Relaxed structures: Fm-3m SrO(100) on R-3m KPrO2(0001)

5 cells of SrO(100) on 6 of KPrO2(0001), with [011] along [11-20]; the film is strained by +4.1% and +0.2% in the plane and −0.9% along its normal. The learned potential PET-MAD placed the film on the substrate, for up to three pairs of terminations. DFT then relaxed up to 6 Å on each side of the interface, with the rest of the substrate held and the rest of the film rigid, and the same atoms of each slab alone.

The interface (18 K, 71 O, 18 Pr and 35 Sr atoms), relaxed in r2SCAN+rVV10:
142
Lattice="-1.8235 3.1584 0 -16.4117 -9.4753 0 0 0 50.4" pbc="T T F"
K -14.761 -6.418 7.143
K -9.291 -3.26 7.143
K -3.82 -0.102 7.143
O -12.877 -7.433 8.723
O -7.406 -4.274 8.723
O -1.935 -1.116 8.723
O -16.357 -7.336 8.919
O -10.886 -4.178 8.919
O -5.415 -1.019 8.919
Pr -12.764 -5.26 9.876
Pr -7.294 -2.102 9.876
Pr -1.823 1.057 9.876
Pr -14.604 -8.428 10.134
Pr -9.133 -5.269 10.134
Pr -3.663 -2.111 10.134
O -11.004 -6.353 11.205
O -5.533 -3.195 11.205
O -0.063 -0.036 11.205
O -14.548 -6.291 11.291
O -9.077 -3.133 11.291
O -3.607 0.026 11.291
K -16.412 -7.37 13.117
K -12.765 -7.37 13.117
K -10.941 -4.211 13.117
K -7.294 -4.211 13.117
K -5.471 -1.053 13.117
K -1.823 -1.053 13.117
O -14.588 -8.422 15.005
O -12.765 -5.264 15.005
O -9.118 -5.264 15.005
O -7.294 -2.106 15.005
O -3.647 -2.106 15.005
O -1.823 1.053 15.005
Pr -14.588 -6.317 16.22
Pr -10.941 -6.317 16.22
Pr -9.118 -3.158 16.22
Pr -5.471 -3.158 16.22
Pr -3.647 0 16.22
Pr 0 0 16.22
O -16.412 -7.37 17.435
O -12.765 -7.37 17.435
O -10.941 -4.211 17.435
O -7.294 -4.211 17.435
O -5.471 -1.053 17.435
O -1.823 -1.053 17.435
K -14.588 -8.422 19.323
K -12.765 -5.264 19.323
K -9.118 -5.264 19.323
K -7.294 -2.106 19.323
K -3.647 -2.106 19.323
K -1.823 1.053 19.323
O -14.624 -6.339 21.192
O -9.166 -3.188 21.186
O -7.24 0.029 21.226
O -3.687 -0.025 21.154
O -18.172 -6.282 21.26
O -12.692 -3.119 21.306
Pr -14.57 -4.202 22.33
Pr -9.104 -1.046 22.302
Pr -3.633 2.112 22.31
Pr -5.48 -1.06 22.502
Pr -16.433 -7.384 22.557
Pr -10.943 -4.214 22.604
O -7.332 -2.129 23.524
O -1.904 1.005 23.537
O -12.823 -5.299 23.575
O -16.322 -5.214 23.74
O -5.382 1.102 23.699
O -10.794 -2.023 23.766
K -14.46 -6.245 25.223
K -8.856 -3.011 25.241
K -3.59 0.03 25.209
Sr -7.134 0.085 27.835
Sr -17.039 -5.634 27.923
Sr -13.644 -3.674 27.933
O -14.428 -6.232 27.971
O -7.894 -2.46 27.975
Sr -10.469 -1.84 28.036
O -4.549 -0.528 27.982
O -11.132 -4.329 28.089
O -1.317 1.338 28.085
Sr -3.814 2.002 28.053
Sr -14.431 -6.234 30.44
O -16.985 -5.602 30.446
O -13.7 -3.706 30.448
O -7.136 0.084 30.415
Sr -11.162 -4.347 30.514
Sr -7.848 -2.433 30.451
O -10.416 -1.81 30.477
Sr -4.606 -0.561 30.457
Sr -1.284 1.357 30.513
O -3.857 1.977 30.482
O -14.431 -6.233 33.022
Sr -16.984 -5.602 33.022
O -11.148 -4.338 33.022
Sr -13.701 -3.707 33.022
O -7.866 -2.443 33.022
Sr -10.419 -1.812 33.022
O -4.584 -0.548 33.022
Sr -7.137 0.083 33.022
O -1.301 1.347 33.022
Sr -3.854 1.978 33.022
Sr -14.431 -6.233 35.573
O -16.984 -5.602 35.573
Sr -11.148 -4.338 35.573
O -13.701 -3.707 35.573
Sr -7.866 -2.443 35.573
O -10.419 -1.812 35.573
Sr -4.584 -0.548 35.573
O -7.137 0.083 35.573
Sr -1.301 1.347 35.573
O -3.854 1.978 35.573
O -14.431 -6.233 38.123
Sr -16.984 -5.602 38.123
O -11.148 -4.338 38.123
Sr -13.701 -3.707 38.123
O -7.866 -2.443 38.123
Sr -10.419 -1.812 38.123
O -4.584 -0.548 38.123
Sr -7.137 0.083 38.123
O -1.301 1.347 38.123
Sr -3.854 1.978 38.123
Sr -14.43 -6.233 40.676
O -16.988 -5.604 40.68
Sr -11.147 -4.338 40.676
O -13.706 -3.709 40.68
Sr -7.865 -2.442 40.676
O -10.424 -1.814 40.68
Sr -4.583 -0.547 40.676
O -7.141 0.081 40.68
Sr -1.3 1.348 40.676
O -3.859 1.976 40.68
O -14.433 -6.242 43.131
O -11.15 -4.347 43.131
O -7.868 -2.452 43.131
O -4.585 -0.557 43.131
O -1.303 1.338 43.131
Sr -16.985 -5.604 43.19
Sr -13.703 -3.709 43.19
Sr -10.421 -1.814 43.19
Sr -7.138 0.081 43.19
Sr -3.856 1.976 43.19

The strained slab of Fm-3m SrO(100) alone (35 O and 35 Sr atoms), relaxed in r2SCAN+rVV10:
70
Lattice="-1.8235 3.1584 0 -16.4117 -9.4753 0 0 0 28.8" pbc="T T F"
O -14.42 -6.237 6.846
Sr -16.973 -5.602 6.793
O -11.137 -4.342 6.846
Sr -13.69 -3.707 6.793
O -7.855 -2.447 6.846
Sr -10.408 -1.812 6.793
O -4.573 -0.552 6.846
Sr -7.126 0.083 6.793
O -1.29 1.343 6.846
Sr -3.844 1.978 6.793
Sr -14.42 -6.234 9.306
O -16.973 -5.602 9.281
Sr -11.137 -4.339 9.306
O -13.691 -3.707 9.281
Sr -7.855 -2.443 9.306
O -10.408 -1.812 9.281
Sr -4.573 -0.548 9.306
O -7.126 0.083 9.281
Sr -1.29 1.347 9.306
O -3.844 1.978 9.281
O -14.419 -6.233 11.849
Sr -16.972 -5.601 11.849
O -11.137 -4.338 11.849
Sr -13.69 -3.706 11.849
O -7.854 -2.443 11.849
Sr -10.407 -1.811 11.849
O -4.572 -0.548 11.849
Sr -7.125 0.084 11.849
O -1.29 1.347 11.849
Sr -3.843 1.979 11.849
Sr -14.419 -6.233 14.4
O -16.972 -5.601 14.4
Sr -11.137 -4.338 14.4
O -13.69 -3.706 14.4
Sr -7.854 -2.443 14.4
O -10.407 -1.811 14.4
Sr -4.572 -0.548 14.4
O -7.125 0.084 14.4
Sr -1.29 1.347 14.4
O -3.843 1.979 14.4
O -14.419 -6.233 16.951
Sr -16.972 -5.601 16.951
O -11.137 -4.338 16.951
Sr -13.69 -3.706 16.951
O -7.854 -2.443 16.951
Sr -10.407 -1.811 16.951
O -4.572 -0.548 16.951
Sr -7.125 0.084 16.951
O -1.29 1.347 16.951
Sr -3.843 1.979 16.951
Sr -14.418 -6.232 19.504
O -16.977 -5.603 19.508
Sr -11.135 -4.337 19.504
O -13.694 -3.708 19.508
Sr -7.853 -2.442 19.504
O -10.412 -1.813 19.508
Sr -4.571 -0.547 19.504
O -7.13 0.082 19.508
Sr -1.288 1.348 19.504
O -3.847 1.977 19.508
O -14.421 -6.241 21.959
Sr -16.974 -5.604 22.017
O -11.138 -4.346 21.959
Sr -13.691 -3.709 22.017
O -7.856 -2.451 21.959
Sr -10.409 -1.813 22.017
O -4.574 -0.556 21.959
Sr -7.127 0.082 22.017
O -1.291 1.339 21.959
Sr -3.844 1.977 22.017
